Relaxed structures: Fm-3m MnS(100) on Aea2 Si2CN4(100)

4 cells of MnS(100) on 3 of Si2CN4(100), with [010] along [01-3]; the film is strained by −0.5% and −4.0% in the plane and +1.5% along its normal. The learned potential PET-MAD placed the film on the substrate, for up to three pairs of terminations. DFT then relaxed up to 6 Å on each side of the interface, with the rest of the substrate held and the rest of the film rigid, and the same atoms of each slab alone.

The strained slab of Fm-3m MnS(100) alone (56 Mn and 56 S atoms), relaxed in r2SCAN+rVV10:
112
Lattice="7.2527 6.9684 0 -7.2527 6.9684 0 0 0 30.24" pbc="T T F"
S -1.54 3.984 7.184
S 2.086 3.984 7.184
S -5.167 7.468 7.184
S -1.54 7.468 7.184
S 2.086 7.468 7.184
S 5.713 7.468 7.184
S -1.54 10.952 7.184
S 2.086 10.952 7.184
Mn 0.273 2.264 7.411
Mn -3.354 5.749 7.411
Mn 0.273 5.749 7.411
Mn 3.899 5.749 7.411
Mn -3.354 9.233 7.411
Mn 0.273 9.233 7.411
Mn 3.899 9.233 7.411
Mn 0.273 12.717 7.411
Mn -1.54 3.939 9.797
Mn 2.087 3.939 9.797
Mn -5.166 7.423 9.797
Mn -1.54 7.423 9.797
Mn 2.087 7.423 9.797
Mn 5.713 7.423 9.797
Mn -1.54 10.908 9.797
Mn 2.087 10.908 9.797
S 0.273 2.209 9.91
S -3.353 5.693 9.91
S 0.273 5.693 9.91
S 3.9 5.693 9.91
S -3.353 9.177 9.91
S 0.274 9.177 9.91
S 3.9 9.177 9.91
S 0.274 12.662 9.91
Mn 0.275 2.231 12.508
S -1.539 3.973 12.508
S 2.088 3.973 12.508
Mn -3.352 5.715 12.508
Mn 0.275 5.715 12.508
Mn 3.901 5.715 12.508
S -5.165 7.457 12.508
S -1.539 7.457 12.508
S 2.088 7.457 12.508
S 5.714 7.457 12.508
Mn -3.352 9.199 12.508
Mn 0.275 9.199 12.508
Mn 3.901 9.199 12.508
S -1.539 10.941 12.508
S 2.088 10.941 12.508
Mn 0.275 12.683 12.508
S 0.275 2.216 15.12
Mn -1.539 3.958 15.12
Mn 2.088 3.958 15.12
S -3.352 5.7 15.12
S 0.275 5.7 15.12
S 3.901 5.7 15.12
Mn -5.165 7.442 15.12
Mn -1.539 7.442 15.12
Mn 2.088 7.442 15.12
Mn 5.714 7.442 15.12
S -3.352 9.184 15.12
S 0.275 9.184 15.12
S 3.901 9.184 15.12
Mn -1.539 10.926 15.12
Mn 2.088 10.926 15.12
S 0.275 12.668 15.12
Mn 0.275 2.201 17.731
S -1.539 3.943 17.731
S 2.088 3.943 17.731
Mn -3.352 5.685 17.731
Mn 0.275 5.685 17.731
Mn 3.901 5.685 17.731
S -5.165 7.427 17.731
S -1.539 7.427 17.731
S 2.088 7.427 17.731
S 5.714 7.427 17.731
Mn -3.352 9.169 17.731
Mn 0.275 9.169 17.731
Mn 3.901 9.169 17.731
S -1.539 10.911 17.731
S 2.088 10.911 17.731
Mn 0.275 12.653 17.731
S 0.274 2.2 20.336
S -3.352 5.684 20.338
S 0.274 5.684 20.338
S 3.901 5.684 20.338
S -3.352 9.169 20.336
S 0.274 9.169 20.336
S 3.901 9.169 20.336
S 0.274 12.653 20.338
Mn -1.539 3.943 20.432
Mn 2.087 3.943 20.432
Mn -5.166 7.428 20.43
Mn -1.54 7.428 20.43
Mn 2.087 7.428 20.43
Mn 5.713 7.428 20.43
Mn -1.539 10.911 20.432
Mn 2.087 10.911 20.432
Mn 0.271 2.199 22.877
Mn -3.355 5.684 22.879
Mn 0.271 5.684 22.879
Mn 3.897 5.684 22.879
Mn -3.355 9.168 22.877
Mn 0.271 9.168 22.877
Mn 3.897 9.168 22.877
Mn 0.271 12.652 22.879
S -1.541 3.941 23.079
S 2.086 3.941 23.079
S -5.167 7.423 23.079
S -1.541 7.423 23.079
S 2.086 7.423 23.079
S 5.712 7.423 23.079
S -1.541 10.909 23.079
S 2.086 10.909 23.079
